Relaxed structures: Fm-3m Au(100) on Fm-3m PbSe(100)

9 cells of Au(100) on 4 of PbSe(100), with [01-1] along [011]; the film is strained by −0.4% and −0.4% in the plane and +0.6% along its normal. The learned potential PET-MAD placed the film on the substrate, for up to three pairs of terminations. DFT then relaxed up to 6 Å on each side of the interface, with the rest of the substrate held and the rest of the film rigid, and the same atoms of each slab alone.

The interface (Au54Pb32Se32), relaxed in r2SCAN+rVV10:
118
Lattice="8.6904 0 0 0 8.6904 0 0 0 48" pbc="T T F"
Pb 2.167 2.171 6.788
Pb 6.513 2.171 6.788
Se 4.343 4.338 6.767
Se 8.688 4.338 6.767
Pb 2.167 6.516 6.788
Pb 6.513 6.516 6.788
Se 4.343 8.683 6.767
Se 8.688 8.683 6.767
Pb 4.342 0 9.665
Pb 8.687 0 9.665
Se 2.168 2.169 9.672
Se 6.513 2.169 9.672
Pb 4.342 4.345 9.665
Pb 8.687 4.345 9.665
Se 2.168 6.514 9.672
Se 6.513 6.514 9.672
Se 0 0 12.874
Se 4.345 0 12.874
Pb 2.173 2.173 12.874
Pb 6.518 2.173 12.874
Se 0 4.345 12.874
Se 4.345 4.345 12.874
Pb 2.173 6.518 12.874
Pb 6.518 6.518 12.874
Pb 0 0 15.947
Pb 4.345 0 15.947
Se 2.173 2.173 15.947
Se 6.518 2.173 15.947
Pb 0 4.345 15.947
Pb 4.345 4.345 15.947
Se 2.173 6.518 15.947
Se 6.518 6.518 15.947
Se 0 0 19.019
Se 4.345 0 19.019
Pb 2.173 2.173 19.019
Pb 6.518 2.173 19.019
Se 0 4.345 19.019
Se 4.345 4.345 19.019
Pb 2.173 6.518 19.019
Pb 6.518 6.518 19.019
Pb 0 0 22.091
Pb 4.345 0 22.091
Se 2.173 2.173 22.091
Se 6.518 2.173 22.091
Pb 0 4.345 22.091
Pb 4.345 4.345 22.091
Se 2.173 6.518 22.091
Se 6.518 6.518 22.091
Se 8.673 8.684 25.1
Pb 2.148 2.158 25.162
Pb 6.51 2.158 25.156
Se 4.328 4.339 25.208
Se 8.673 4.339 25.172
Pb 2.147 6.52 25.16
Pb 6.51 6.52 25.154
Se 4.328 8.684 25.172
Se 2.129 2.146 28.165
Se 6.498 2.154 28.161
Se 2.13 6.522 28.164
Se 6.497 6.514 28.16
Pb 8.659 8.679 28.235
Pb 4.319 4.335 28.257
Pb 8.66 4.333 28.297
Pb 4.313 8.679 28.298
Au 1.41 1.464 30.716
Au 7.123 1.465 30.711
Au 1.409 7.178 30.715
Au 7.122 7.177 30.711
Au 4.265 1.422 30.976
Au 1.359 4.321 30.979
Au 7.155 4.32 30.971
Au 4.263 7.218 30.974
Au 4.256 4.319 31.072
Au 8.607 8.666 32.665
Au 8.601 2.798 32.9
Au 8.6 5.843 32.898
Au 2.74 8.665 32.901
Au 5.785 8.664 32.895
Au 2.776 2.837 32.971
Au 5.739 2.838 32.97
Au 2.775 5.802 32.971
Au 5.739 5.801 32.969
Au 1.335 1.399 34.964
Au 4.256 1.402 34.964
Au 7.175 1.399 34.964
Au 1.337 4.32 34.963
Au 4.254 4.319 34.976
Au 7.171 4.32 34.965
Au 1.335 7.239 34.963
Au 4.256 7.236 34.964
Au 7.175 7.239 34.964
Au 2.805 2.869 37.018
Au 5.702 2.869 37.018
Au 8.599 2.869 37.018
Au 2.805 5.766 37.018
Au 5.702 5.766 37.018
Au 8.599 5.766 37.018
Au 2.805 8.663 37.018
Au 5.702 8.663 37.018
Au 8.599 8.663 37.018
Au 1.35 1.41 39.1
Au 4.247 1.41 39.1
Au 7.144 1.41 39.1
Au 1.35 4.307 39.1
Au 4.247 4.307 39.1
Au 7.144 4.307 39.1
Au 1.35 7.204 39.1
Au 4.247 7.204 39.1
Au 7.144 7.204 39.1
Au 2.801 2.86 41.152
Au 5.697 2.86 41.152
Au 8.594 2.86 41.152
Au 2.801 5.756 41.152
Au 5.697 5.756 41.152
Au 8.594 5.756 41.152
Au 2.801 8.653 41.152
Au 5.697 8.653 41.152
Au 8.594 8.653 41.152

The strained slab of Fm-3m Au(100) alone (Au54), relaxed in r2SCAN+rVV10:
54
Lattice="8.6904 0 0 0 8.6904 0 0 0 24" pbc="T T F"
Au 1.347 1.417 6.935
Au 4.244 1.416 6.935
Au 7.141 1.417 6.935
Au 1.347 4.314 6.936
Au 4.243 4.313 6.936
Au 7.14 4.314 6.936
Au 1.347 7.211 6.935
Au 4.243 7.21 6.935
Au 7.14 7.211 6.936
Au 2.794 2.865 8.939
Au 5.691 2.866 8.939
Au 8.588 2.866 8.939
Au 2.793 5.762 8.939
Au 5.69 5.762 8.939
Au 8.587 5.763 8.939
Au 2.794 8.659 8.939
Au 5.691 8.659 8.939
Au 8.587 8.66 8.939
Au 1.343 1.419 10.982
Au 4.239 1.418 10.982
Au 7.136 1.419 10.982
Au 1.343 4.315 10.982
Au 4.239 4.315 10.982
Au 7.136 4.315 10.982
Au 1.342 7.212 10.982
Au 4.239 7.212 10.982
Au 7.136 7.212 10.982
Au 2.788 2.867 13.038
Au 5.684 2.867 13.038
Au 8.581 2.867 13.038
Au 2.788 5.763 13.038
Au 5.684 5.763 13.038
Au 8.581 5.763 13.038
Au 2.788 8.66 13.038
Au 5.684 8.66 13.038
Au 8.581 8.66 13.038
Au 1.333 1.407 15.119
Au 4.23 1.407 15.119
Au 7.127 1.407 15.119
Au 1.333 4.304 15.119
Au 4.23 4.304 15.119
Au 7.127 4.304 15.119
Au 1.333 7.201 15.119
Au 4.23 7.201 15.119
Au 7.127 7.201 15.119
Au 2.783 2.857 17.172
Au 5.68 2.857 17.172
Au 8.577 2.857 17.172
Au 2.783 5.754 17.172
Au 5.68 5.754 17.172
Au 8.577 5.754 17.172
Au 2.783 8.65 17.172
Au 5.68 8.65 17.172
Au 8.577 8.65 17.172
